Relaxed structures: Fm-3m BaF2(110) on Ia-3 Y2O3(110)

6 cells of BaF2(110) on 2 of Y2O3(110), with [1-1-1] along [001]; the film is strained by −0.7% and −0.7% in the plane and +0.7% along its normal. The learned potential PET-MAD placed the film on the substrate, for up to three pairs of terminations. DFT then relaxed up to 6 Å on each side of the interface, with the rest of the substrate held and the rest of the film rigid, and the same atoms of each slab alone.

The interface (54 Ba, 108 F, 120 O and 80 Y atoms), relaxed in r2SCAN+rVV10:
362
Lattice="6.1113 8.6428 0 -12.2227 8.6428 0 0 0 50.4" pbc="T T F"
O -3.744 8.007 6.819
O 5.423 8.007 6.819
O -7.068 9.467 6.806
O 2.099 9.467 6.806
O -5.24 5.138 6.893
Y 1.737 5.123 6.853
O -8.296 13.781 6.893
Y -1.319 13.765 6.853
O -0.431 5.522 7.016
O -3.487 14.165 7.016
O 2.05 3.072 7.139
Y -1.753 7.263 7.067
Y -7.842 11.571 7.054
Y 1.325 11.571 7.054
O -1.006 11.714 7.139
Y -4.809 15.906 7.067
O -2.675 3.271 7.201
Y -4.915 9.826 7.227
Y 4.252 9.826 7.227
O -5.731 11.913 7.201
Y -4.772 6.605 8.431
Y 4.395 6.605 8.431
O -9.924 8.548 8.431
O -0.757 8.548 8.431
O -7.128 6.404 8.562
O 2.039 6.404 8.562
O -0.489 2.272 8.716
Y -1.496 4.283 8.682
Y -7.665 8.625 8.749
Y 1.502 8.625 8.749
O -3.545 10.914 8.716
Y -4.552 12.926 8.682
O -2.563 6.33 8.838
O -5.618 14.972 8.838
Y -10.536 10.656 9.034
Y -1.369 10.656 9.034
O -5.429 8.737 9.085
O 3.738 8.737 9.085
O -8.204 10.816 9.077
O 0.963 10.816 9.077
Y -1.328 7.403 10.448
Y -4.384 16.046 10.448
O -2.573 3.25 10.496
O -5.1 5.609 10.475
O -5.628 11.893 10.496
O -8.156 14.252 10.475
O -0.473 5.261 10.579
O -3.529 13.904 10.579
Y -1.347 1.367 10.659
O 2.052 3.471 10.745
Y -7.439 5.679 10.678
Y 1.728 5.679 10.678
Y -4.403 10.01 10.659
O -1.004 12.114 10.745
O -8.332 7.836 10.821
O 0.835 7.836 10.821
O -11.372 9.431 10.834
O -2.205 9.431 10.834
Y -4.769 3.394 10.899
Y -7.825 12.037 10.899
O -5.25 8.638 12.209
O 3.917 8.638 12.209
Y -1.726 4.462 12.285
O -2.329 6.713 12.29
Y -4.782 13.105 12.285
O -5.385 15.356 12.29
O -8.44 10.482 12.446
O 0.727 10.482 12.446
Y 1.528 2.161 12.528
Y -4.583 6.482 12.528
Y 4.583 6.482 12.528
Y -1.528 10.803 12.528
O -0.727 2.482 12.609
O -3.782 11.125 12.609
O -3.917 4.326 12.847
O -6.838 6.251 12.766
O 2.329 6.251 12.766
Y -7.441 8.502 12.771
Y 1.726 8.502 12.771
O -6.973 12.969 12.847
Y -1.329 0.94 14.156
O 2.194 3.515 14.235
O -0.862 5.123 14.244
Y -4.385 9.583 14.156
O -0.862 12.158 14.235
O -3.917 13.766 14.244
O -11.228 9.496 14.316
O -2.061 9.496 14.316
Y -1.726 7.282 14.399
Y -7.838 11.603 14.399
Y 1.329 11.603 14.399
Y -4.782 15.924 14.399
O -8.694 7.704 14.481
O 0.473 7.704 14.481
Y -7.838 5.542 14.642
Y 1.329 5.542 14.642
O -4.05 7.377 14.554
O 5.117 7.377 14.554
O -6.584 9.722 14.563
O 2.583 9.722 14.563
O -0.994 2.119 16.032
Y 1.329 2.301 16.027
O -3.782 4.231 15.951
O -4.05 10.761 16.032
Y -1.726 10.944 16.027
O -6.838 12.874 15.951
O -6.584 6.624 16.189
O 2.583 6.624 16.189
Y -1.528 4.321 16.27
Y -7.639 8.643 16.27
Y 1.528 8.643 16.27
Y -4.583 12.964 16.27
O -8.694 10.661 16.352
O 0.473 10.661 16.352
Y -4.385 6.342 16.513
O -2.061 6.524 16.508
Y -7.441 14.984 16.513
O -5.117 15.167 16.508
O 0.727 4.412 16.59
O -2.329 13.055 16.59
Y -4.385 3.101 17.898
Y -7.441 11.743 17.898
O -8.694 7.563 17.978
O 0.473 7.563 17.978
O -11.228 9.908 17.986
O -2.061 9.908 17.986
Y -1.329 1.361 18.141
Y -7.441 5.683 18.141
Y 1.726 5.683 18.141
O -6.584 9.582 18.059
O 2.583 9.582 18.059
Y -4.385 10.004 18.141
O -4.05 7.79 18.224
O 5.117 7.79 18.224
O -2.194 3.52 18.297
O -5.25 5.128 18.305
O -5.25 12.163 18.297
O -8.306 13.77 18.305
Y -10.893 7.703 18.385
Y -1.726 7.703 18.385
O -2.228 12.947 19.648
O 0.853 4.326 19.718
Y -7.844 8.795 19.723
Y 1.339 8.79 19.785
O -8.454 11.043 19.753
O 0.739 11.03 19.762
O -2.339 6.147 19.944
O -5.399 14.809 19.939
Y 1.521 2.169 20.035
Y -4.591 6.506 20.011
Y 4.572 6.492 20.015
Y -1.53 10.782 19.968
O -6.846 6.807 20.064
O 2.325 6.809 20.103
Y -4.377 12.822 20.224
O -0.724 1.916 20.289
Y -1.317 4.153 20.297
O -10.02 8.644 20.347
O -0.865 8.632 20.34
O -3.794 10.57 20.284
Y -7.418 5.247 21.583
O -6.962 9.451 21.624
Y 1.733 5.307 21.694
O -5.108 5.188 21.754
O 5.22 7.835 21.769
O -3.951 7.867 21.78
O 2.217 9.482 21.751
Y 1.405 11.654 21.847
O -8.158 13.834 21.809
Y -1.754 7.203 21.906
Y -7.822 11.602 21.868
O -0.969 11.701 21.93
Y -4.831 15.96 21.914
O 2.133 3.111 22.037
O -5.605 12.041 22.015
O -3.536 14.063 22.041
O -2.51 3.36 22.084
O -0.462 5.367 22.1
Y -1.626 1.253 22.322
Y -4.821 9.864 22.26
O -7.089 6.407 23.348
O -0.836 8.589 23.413
O 2.095 6.542 23.541
Y -4.902 6.722 23.494
Y 4.364 6.672 23.496
Y -7.838 8.432 23.455
O -10.118 8.705 23.451
Y -4.618 13.022 23.62
O -0.29 2.369 23.745
O -2.718 6.13 23.692
Y 1.575 8.734 23.715
Y -1.273 10.634 23.731
O -3.457 11.089 23.849
O -5.673 14.899 23.791
Y -1.442 4.277 23.859
O -8.069 10.725 23.897
O 0.908 10.977 23.926
O -5.673 8.741 23.979
Y -10.316 10.86 24.025
O 3.745 8.707 24.115
F -0.371 5.511 25.425
F 2.076 3.854 25.576
Ba -1.945 7.501 25.577
F -2.629 3.528 25.734
F -8.305 7.849 25.716
Ba -5.324 16.648 25.707
F -4.534 6.356 25.781
F -5.483 12.478 25.767
F 0.723 8.37 25.865
F -7.583 14.979 25.86
Ba -5.181 3.885 26.033
F -1.08 10.311 26.012
Ba -6.857 9.998 26.082
F -1.64 13.132 26.114
Ba 2.054 6.259 26.215
F -9.927 10.007 26.176
F -4.333 9.065 26.452
Ba -3.32 11.304 26.575
F 0.161 0.864 28.028
Ba -2.195 1.877 28.049
Ba -8.245 6.279 28.022
F -4.742 15.525 27.989
Ba 1.832 2.996 28.144
F -1.666 6.954 28.191
F 2.406 8.242 28.209
F -7.712 11.249 28.216
F 1.377 11.214 28.199
Ba -6.437 13.517 28.154
F 3.225 5.265 28.341
F -5.765 5.376 28.278
F -6.736 8.398 28.278
F -0.565 3.794 28.4
Ba -4.294 7.516 28.403
Ba -0.089 9.089 28.356
F -2.622 9.717 28.514
F -3.862 12.873 28.47
F -2.734 3.214 30.339
F -8.84 7.587 30.345
F 1.379 4.676 30.445
Ba -1.149 5.375 30.363
Ba 2.875 6.872 30.433
F 0.34 7.602 30.434
Ba -11.397 8.3 30.356
F 4.402 9.078 30.365
Ba -7.315 9.784 30.438
F -9.879 10.434 30.402
F -5.831 11.98 30.39
F -1.685 13.416 30.394
F -6.794 14.808 30.384
Ba -5.264 4.003 30.455
F -3.698 6.117 30.508
F -4.775 9.059 30.474
F -0.653 10.509 30.473
Ba -3.245 11.27 30.509
F 0.336 1.113 32.62
Ba -2.212 1.843 32.62
Ba 1.862 3.284 32.62
F -0.687 4.013 32.621
F -5.775 5.435 32.62
F 3.387 5.454 32.621
Ba -8.324 6.165 32.62
F -1.701 6.875 32.62
Ba -4.25 7.605 32.62
F -6.798 8.335 32.621
F 2.373 8.316 32.62
Ba -0.175 9.046 32.62
F -2.724 9.775 32.621
F -7.812 11.197 32.62
F 1.35 11.216 32.621
F -3.738 12.637 32.62
Ba -6.287 13.367 32.62
F -4.761 15.537 32.621
F -2.719 3.274 34.812
Ba -5.268 4.004 34.812
F 1.355 4.715 34.812
Ba -1.194 5.445 34.812
F -3.743 6.174 34.813
Ba 2.88 6.885 34.812
F -8.831 7.596 34.812
F 0.331 7.615 34.813
Ba -11.38 8.326 34.812
F -4.757 9.036 34.812
F 4.406 9.055 34.813
Ba -7.305 9.766 34.812
F -9.854 10.496 34.813
F -0.682 10.476 34.812
Ba -3.231 11.207 34.812
F -5.78 11.936 34.813
F -1.706 13.377 34.813
F -6.794 14.798 34.812
F 0.336 1.113 37.004
Ba -2.212 1.843 37.004
Ba 1.862 3.284 37.004
F -0.687 4.013 37.005
F -5.775 5.435 37.004
F 3.387 5.454 37.005
Ba -8.324 6.165 37.004
F -1.701 6.875 37.004
Ba -4.25 7.605 37.004
F -6.798 8.335 37.005
F 2.373 8.316 37.004
Ba -0.175 9.046 37.004
F -2.724 9.775 37.005
F -7.812 11.197 37.004
F 1.35 11.216 37.005
F -3.738 12.637 37.004
Ba -6.287 13.367 37.004
F -4.761 15.537 37.005
F -2.719 3.27 39.216
Ba -5.269 4.004 39.184
F 1.355 4.71 39.216
Ba -1.195 5.445 39.184
F -3.748 6.182 39.217
Ba 2.879 6.885 39.184
F -8.831 7.591 39.216
F 0.326 7.622 39.217
Ba -11.381 8.325 39.184
F -4.756 9.032 39.216
F 4.4 9.063 39.217
Ba -7.306 9.766 39.184
F -9.859 10.503 39.217
F -0.682 10.472 39.216
Ba -3.232 11.206 39.184
F -5.785 11.944 39.217
F -1.711 13.384 39.217
F -6.793 14.793 39.216
F 0.337 1.103 41.391
F -0.695 4.024 41.393
F -5.774 5.424 41.391
F 3.379 5.464 41.393
F -1.7 6.865 41.391
F -6.807 8.345 41.393
F 2.374 8.305 41.391
F -2.733 9.786 41.393
F -7.811 11.186 41.391
F 1.342 11.226 41.393
F -3.737 12.627 41.391
F -4.77 15.548 41.393
Ba -2.216 1.843 41.468
Ba 1.858 3.283 41.468
Ba -8.328 6.164 41.468
Ba -4.253 7.605 41.468
Ba -0.179 9.045 41.468
Ba -6.291 13.367 41.468
F -2.763 3.376 43.548
Ba -5.275 4.003 43.464
F 1.312 4.816 43.548
Ba -1.201 5.443 43.464
F -3.714 6.07 43.547
Ba 2.873 6.884 43.464
F 0.361 7.51 43.547
F -8.874 7.697 43.548
Ba -11.386 8.324 43.464
F 4.435 8.951 43.547
F -4.8 9.138 43.548
Ba -7.312 9.765 43.464
F -9.825 10.391 43.547
F -0.726 10.578 43.548
Ba -3.238 11.205 43.464
F -5.751 11.832 43.547
F -1.676 13.272 43.547
F -6.837 14.9 43.548

The strained slab of Fm-3m BaF2(110) alone (54 Ba and 108 F atoms), relaxed in r2SCAN+rVV10:
162
Lattice="6.1113 8.6428 0 -12.2227 8.6428 0 0 0 30.72" pbc="T T F"
F -2.748 3.359 6.637
F 1.325 4.8 6.637
F -3.71 6.077 6.639
F 0.364 7.518 6.64
F -8.86 7.681 6.636
F 4.439 8.958 6.639
F -4.786 9.121 6.638
F -9.821 10.399 6.638
F -0.711 10.561 6.638
F -5.746 11.838 6.638
F -1.672 13.28 6.638
F -6.823 14.884 6.637
Ba -5.266 3.997 6.705
Ba -1.193 5.439 6.705
Ba 2.881 6.879 6.705
Ba -11.378 8.319 6.704
Ba -7.303 9.759 6.705
Ba -3.229 11.199 6.705
Ba -2.21 1.836 8.716
Ba 1.864 3.277 8.716
Ba -8.322 6.158 8.716
Ba -4.248 7.598 8.716
Ba -0.174 9.039 8.718
Ba -6.285 13.36 8.715
F 0.344 1.095 8.784
F -0.69 4.02 8.784
F -5.768 5.416 8.784
F 3.384 5.46 8.783
F -1.694 6.857 8.785
F -6.802 8.341 8.784
F 2.381 8.297 8.785
F -2.728 9.781 8.784
F -7.804 11.178 8.784
F 1.347 11.222 8.784
F -3.731 12.618 8.784
F -4.765 15.543 8.783
F -2.713 3.262 10.966
Ba -5.265 3.997 10.993
F 1.361 4.703 10.965
Ba -1.191 5.437 10.993
F -3.743 6.172 10.965
Ba 2.883 6.878 10.993
F -8.825 7.584 10.965
F 0.332 7.612 10.965
Ba -11.377 8.318 10.993
F -4.751 9.024 10.965
F 4.406 9.053 10.964
Ba -7.303 9.759 10.993
F -9.854 10.493 10.964
F -0.677 10.465 10.965
Ba -3.229 11.199 10.993
F -5.78 11.934 10.964
F -1.706 13.374 10.964
F -6.788 14.786 10.965
F 0.34 1.106 13.171
Ba -2.209 1.836 13.171
Ba 1.865 3.276 13.171
F -0.683 4.006 13.172
F -5.771 5.427 13.171
F 3.391 5.446 13.172
Ba -8.32 6.157 13.171
F -1.697 6.867 13.171
Ba -4.246 7.598 13.171
F -6.795 8.327 13.172
F 2.377 8.308 13.171
Ba -0.172 9.038 13.171
F -2.72 9.768 13.172
F -7.808 11.189 13.171
F 1.354 11.208 13.172
F -3.734 12.629 13.171
Ba -6.283 13.359 13.171
F -4.758 15.529 13.172
F -2.716 3.266 15.363
Ba -5.264 3.996 15.363
F 1.359 4.707 15.363
Ba -1.19 5.437 15.363
F -3.739 6.166 15.364
Ba 2.884 6.877 15.363
F -8.827 7.588 15.363
F 0.335 7.607 15.364
Ba -11.376 8.318 15.363
F -4.753 9.028 15.363
F 4.41 9.047 15.364
Ba -7.301 9.758 15.363
F -9.85 10.488 15.364
F -0.679 10.469 15.363
Ba -3.227 11.199 15.363
F -5.776 11.928 15.364
F -1.702 13.369 15.364
F -6.79 14.79 15.363
F 0.34 1.106 17.555
Ba -2.209 1.836 17.555
Ba 1.865 3.276 17.555
F -0.683 4.006 17.556
F -5.771 5.427 17.555
F 3.391 5.446 17.556
Ba -8.32 6.157 17.555
F -1.697 6.867 17.555
Ba -4.246 7.598 17.555
F -6.795 8.327 17.556
F 2.377 8.308 17.555
Ba -0.172 9.038 17.555
F -2.72 9.768 17.556
F -7.808 11.189 17.555
F 1.354 11.208 17.556
F -3.734 12.629 17.555
Ba -6.283 13.359 17.555
F -4.758 15.529 17.556
Ba -5.266 3.996 19.735
Ba -1.191 5.437 19.735
Ba 2.883 6.877 19.735
Ba -11.377 8.318 19.735
Ba -7.303 9.758 19.735
Ba -3.228 11.199 19.735
F -2.716 3.262 19.767
F 1.359 4.702 19.767
F -3.744 6.174 19.768
F -8.827 7.583 19.767
F 0.33 7.614 19.768
F -4.753 9.024 19.767
F 4.404 9.055 19.768
F -9.856 10.495 19.768
F -0.678 10.464 19.767
F -5.781 11.936 19.768
F -1.707 13.376 19.768
F -6.79 14.786 19.767
F 0.341 1.095 21.942
F -0.692 4.016 21.944
F -5.77 5.417 21.942
F 3.382 5.457 21.944
F -1.696 6.857 21.942
F -6.803 8.338 21.944
F 2.378 8.298 21.942
F -2.729 9.778 21.944
F -7.808 11.178 21.942
F 1.345 11.218 21.944
F -3.733 12.619 21.942
F -4.766 15.54 21.944
Ba -2.213 1.835 22.019
Ba 1.862 3.276 22.019
Ba -8.324 6.156 22.019
Ba -4.25 7.597 22.019
Ba -0.176 9.037 22.019
Ba -6.287 13.359 22.019
Ba -5.271 3.995 24.015
Ba -1.197 5.436 24.015
Ba 2.877 6.876 24.015
Ba -11.383 8.316 24.015
Ba -7.308 9.757 24.015
Ba -3.234 11.197 24.015
F -2.759 3.368 24.099
F 1.315 4.809 24.099
F -3.71 6.062 24.098
F 0.364 7.502 24.098
F -8.87 7.69 24.099
F 4.439 8.943 24.098
F -4.796 9.13 24.099
F -9.821 10.383 24.098
F -0.722 10.571 24.099
F -5.747 11.824 24.098
F -1.673 13.264 24.098
F -6.833 14.892 24.099

The interface (54 Ba, 108 F, 120 O and 80 Y atoms), relaxed in r2SCAN+rVV10:
362
Lattice="6.1113 8.6428 0 -12.2227 8.6428 0 0 0 50.4" pbc="T T F"
O 0.858 4.26 6.666
O -8.394 10.981 6.73
O 0.773 10.981 6.73
O -2.197 12.902 6.666
O -2.515 5.924 6.885
O -6.718 6.985 6.927
O 2.449 6.985 6.927
Y -7.908 8.86 6.856
Y 1.259 8.86 6.856
O -5.571 14.566 6.885
Y 1.542 2.227 7.035
Y -1.514 10.87 7.035
Y -4.557 6.529 7.062
Y 4.61 6.529 7.062
O -0.659 1.963 7.237
Y -1.24 4.171 7.209
O -3.715 10.606 7.237
Y -4.295 12.814 7.209
O -9.955 8.663 7.274
O -0.788 8.663 7.274
Y -7.443 5.346 8.376
Y 1.724 5.346 8.376
O -3.915 7.834 8.611
O 5.252 7.834 8.611
O -5.128 5.229 8.653
Y -1.715 7.266 8.686
O -6.97 9.462 8.675
O 2.197 9.462 8.675
O -8.183 13.872 8.653
Y -4.771 15.909 8.686
Y -7.813 11.641 8.766
Y 1.353 11.641 8.766
O -2.564 3.384 8.908
O -0.466 5.402 8.909
O -5.62 12.027 8.908
O -3.521 14.044 8.909
Y -1.69 1.26 9.013
O 2.087 3.109 8.952
Y -4.746 9.903 9.013
O -0.969 11.751 8.952
O -9.899 8.544 10.322
O -0.732 8.544 10.322
O -7.11 6.441 10.397
O 2.057 6.441 10.397
Y -4.788 6.633 10.443
Y 4.379 6.633 10.443
O -0.462 2.312 10.589
O -3.517 10.955 10.589
Y -1.515 4.332 10.661
O -2.58 6.342 10.724
Y -7.643 8.645 10.675
Y 1.524 8.645 10.675
Y -4.57 12.975 10.661
O -5.636 14.985 10.724
Y -10.487 10.668 10.892
Y -1.32 10.668 10.892
O -8.169 10.855 10.893
O 0.998 10.855 10.893
O -5.371 8.72 10.985
O 3.796 8.72 10.985
Y -10.496 7.422 12.282
Y -1.329 7.422 12.282
O -2.583 3.242 12.362
O -0.473 5.26 12.443
O -5.117 5.587 12.37
O -5.638 11.884 12.362
O -3.529 13.903 12.443
O -8.173 14.229 12.37
Y -1.329 1.361 12.526
Y -7.441 5.683 12.526
Y 1.726 5.683 12.526
Y -4.385 10.004 12.526
O 2.061 3.468 12.608
O -0.994 12.111 12.608
O -8.306 7.841 12.681
O 0.861 7.841 12.681
O -11.361 9.449 12.69
O -2.194 9.449 12.69
Y -4.782 3.381 12.769
Y -7.838 12.024 12.769
O -5.25 8.638 14.078
O 3.917 8.638 14.078
Y -1.726 4.462 14.154
O -2.329 6.713 14.159
Y -4.782 13.105 14.154
O -5.385 15.356 14.159
O -8.44 10.482 14.315
O 0.727 10.482 14.315
Y 1.528 2.161 14.397
Y -4.583 6.482 14.397
Y 4.583 6.482 14.397
Y -1.528 10.803 14.397
O -0.727 2.482 14.478
O -3.782 11.125 14.478
O -6.838 6.251 14.635
O 2.329 6.251 14.635
Y -7.441 8.502 14.64
Y 1.726 8.502 14.64
O -3.917 4.326 14.716
O -6.973 12.969 14.716
Y -1.329 0.94 16.025
Y -4.385 9.583 16.025
O 2.194 3.515 16.104
O -0.862 5.123 16.113
O -0.862 12.158 16.104
O -3.917 13.766 16.113
O -11.228 9.496 16.186
O -2.061 9.496 16.186
Y -1.726 7.282 16.268
Y -7.838 11.603 16.268
Y 1.329 11.603 16.268
Y -4.782 15.924 16.268
O -4.05 7.377 16.424
O 5.117 7.377 16.424
O -8.694 7.704 16.351
O 0.473 7.704 16.351
O -6.584 9.722 16.432
O 2.583 9.722 16.432
Y -7.838 5.542 16.511
Y 1.329 5.542 16.511
O -3.782 4.231 17.82
O -6.838 12.874 17.82
O -0.994 2.119 17.901
Y 1.329 2.301 17.896
O -4.05 10.761 17.901
Y -1.726 10.944 17.896
Y -1.528 4.321 18.139
O -6.584 6.624 18.058
O 2.583 6.624 18.058
Y -7.639 8.643 18.139
Y 1.528 8.643 18.139
Y -4.583 12.964 18.139
O -8.694 10.661 18.221
O 0.473 10.661 18.221
Y -4.385 6.342 18.383
O -2.061 6.524 18.377
Y -7.441 14.984 18.383
O -5.117 15.167 18.377
O 0.727 4.412 18.459
O -2.329 13.055 18.459
Y -4.377 3.114 19.773
O -8.693 7.557 19.848
O -11.233 9.898 19.825
Y -7.427 11.74 19.77
O 0.447 7.565 19.862
O -6.567 9.57 19.927
O 2.577 9.571 19.94
O -2.048 9.859 19.856
Y -1.345 1.355 19.978
Y -7.435 5.668 20.022
Y 1.723 5.688 19.991
Y -4.382 10.013 19.994
O -4.045 7.797 20.085
O 5.124 7.782 20.075
O -8.323 13.747 20.135
O -2.18 3.525 20.198
O -5.258 5.138 20.162
Y -10.893 7.727 20.198
O -5.232 12.204 20.19
Y -1.751 7.667 20.257
O 0.864 4.337 21.552
O -8.458 10.982 21.596
O 0.698 11 21.602
O -2.156 12.926 21.618
Y -7.809 8.749 21.653
Y 1.316 8.762 21.67
Y 1.534 2.211 21.834
O -2.382 6.117 21.844
O -5.346 14.857 21.787
Y -4.651 6.526 21.94
O 2.368 6.818 21.923
Y -1.527 10.768 21.893
Y -7.638 15.05 21.886
O -6.876 6.764 21.982
O -0.712 1.879 22.084
O -3.782 10.633 22.078
O -10.023 8.703 22.222
Y -4.382 12.898 22.184
Y -1.327 4.146 22.257
O -0.894 8.59 22.359
Y 1.79 5.292 23.433
O -5.146 5.07 23.459
O -6.85 9.461 23.525
O -8.188 13.629 23.457
Y -1.258 13.76 23.509
O 5.245 7.716 23.579
O -3.94 7.93 23.621
O 2.2 9.457 23.566
Y -4.82 16.013 23.587
Y -1.808 7.128 23.683
Y 4.325 9.688 23.747
Y -7.922 11.467 23.704
Y 1.334 11.611 23.651
O -5.707 12.062 23.731
O 1.984 3.044 23.842
O -0.361 5.531 23.848
Y -4.823 10.033 23.83
O -2.545 3.188 23.859
O -0.998 11.509 23.916
O -3.378 14.4 23.915
F 2.297 5.725 25.727
F -0.754 1.321 25.774
F -6.839 5.546 25.8
Ba -7.106 14.057 25.817
F -2.194 7.407 25.928
F -3.848 10.037 25.872
F -5.209 16.198 25.853
Ba -5.076 7.511 26.005
Ba -0.999 9.821 26.033
F -8.257 11.632 25.981
F 0.828 11.79 26.005
Ba 0.981 3.487 26.176
F -7.437 8.337 26.483
Ba -3.007 15.05 26.509
Ba -3.004 2.335 26.595
F 1.366 9.081 26.591
F -1.36 4.163 26.718
F -4.844 13.369 26.736
F 4.585 6.554 28.146
F -4.514 6.46 28.267
Ba 2.01 7.276 28.261
Ba -12.166 8.643 28.332
F -5.466 9.273 28.298
Ba -8.032 10.091 28.27
F -10.647 10.782 28.285
F -1.531 10.894 28.254
Ba -4.174 11.527 28.327
Ba -6.076 4.354 28.39
F 0.663 5.091 28.387
Ba -1.906 5.909 28.392
F -0.541 8.072 28.373
F -9.679 7.975 28.504
F 3.684 9.377 28.506
F -6.672 12.226 28.471
F -3.568 3.754 28.605
F -2.458 13.619 28.554
F -0.428 1.464 30.525
Ba 1.089 3.646 30.544
F -6.553 5.795 30.543
F 2.583 5.856 30.53
Ba -5.053 7.974 30.539
F -7.586 8.691 30.548
F 1.561 8.684 30.537
Ba -0.991 9.424 30.549
F 0.521 11.581 30.546
Ba -7.124 13.719 30.508
F -5.612 15.9 30.522
Ba -2.996 2.202 30.637
F -1.454 4.396 30.565
Ba -9.143 6.519 30.621
F -2.514 7.259 30.593
F -3.538 10.149 30.551
F -8.633 11.526 30.554
F -4.57 12.992 30.564
F 1.564 2.216 32.757
F -3.525 3.638 32.756
Ba -6.073 4.368 32.757
F 0.55 5.078 32.756
Ba -1.999 5.808 32.757
F -4.548 6.538 32.757
Ba 2.075 7.249 32.757
F -9.636 7.959 32.756
F -0.473 7.978 32.757
Ba -12.185 8.689 32.757
F -5.562 9.399 32.756
F 3.601 9.419 32.757
Ba -8.11 10.13 32.757
F -1.487 10.84 32.756
Ba -4.036 11.57 32.757
F -6.585 12.3 32.757
F -2.511 13.74 32.757
F -7.599 15.161 32.756
F -0.469 1.477 34.948
Ba -3.018 2.207 34.948
Ba 1.057 3.647 34.948
F -1.492 4.377 34.949
F -6.58 5.798 34.948
F 2.582 5.817 34.949
Ba -9.129 6.528 34.948
F -2.506 7.239 34.948
Ba -5.055 7.969 34.948
F -7.604 8.698 34.949
F 1.568 8.679 34.948
Ba -0.98 9.409 34.948
F -3.529 10.139 34.949
F -8.617 11.56 34.948
F 0.545 11.579 34.949
F -4.543 13.001 34.948
Ba -7.092 13.731 34.948
F -5.566 15.901 34.949
F 1.564 2.216 37.141
F -3.525 3.638 37.14
Ba -6.073 4.368 37.14
F 0.55 5.078 37.14
Ba -1.999 5.808 37.14
F -4.548 6.538 37.141
Ba 2.075 7.249 37.14
F -9.636 7.959 37.14
F -0.473 7.978 37.141
Ba -12.185 8.689 37.14
F -5.562 9.399 37.14
F 3.601 9.419 37.141
Ba -8.11 10.13 37.14
F -1.487 10.84 37.14
Ba -4.036 11.57 37.14
F -6.585 12.3 37.141
F -2.511 13.74 37.141
F -7.599 15.161 37.14
Ba -3.019 2.207 39.321
Ba 1.055 3.647 39.321
Ba -9.13 6.528 39.321
Ba -5.056 7.969 39.321
Ba -0.982 9.409 39.321
Ba -7.093 13.731 39.321
F -0.469 1.473 39.352
F -1.497 4.385 39.353
F -6.58 5.794 39.352
F 2.577 5.825 39.353
F -2.506 7.234 39.352
F -7.609 8.706 39.353
F 1.568 8.675 39.352
F -3.535 10.146 39.353
F -8.617 11.556 39.352
F 0.54 11.587 39.353
F -4.543 12.996 39.352
F -5.572 15.908 39.353
F 1.555 2.227 41.529
F -3.523 3.627 41.527
F 0.551 5.068 41.527
F -4.556 6.548 41.529
F -9.635 7.949 41.527
F -0.482 7.989 41.529
F -5.561 9.389 41.527
F 3.592 9.429 41.529
F -1.486 10.83 41.527
F -6.593 12.31 41.529
F -2.519 13.75 41.529
F -7.598 15.151 41.527
Ba -6.077 4.367 41.604
Ba -2.003 5.808 41.604
Ba 2.071 7.248 41.604
Ba -12.189 8.688 41.604
Ba -8.114 10.129 41.604
Ba -4.04 11.569 41.604
Ba -3.024 2.206 43.6
Ba 1.05 3.646 43.6
Ba -9.136 6.527 43.6
Ba -5.062 7.968 43.6
Ba -0.987 9.408 43.6
Ba -7.099 13.729 43.6
F -0.512 1.579 43.684
F -1.463 4.272 43.683
F 2.611 5.713 43.683
F -6.623 5.9 43.684
F -2.549 7.341 43.684
F -7.574 8.594 43.683
F 1.525 8.781 43.684
F -3.5 10.034 43.683
F 0.574 11.475 43.683
F -8.661 11.662 43.684
F -4.586 13.102 43.684
F -5.537 15.796 43.683
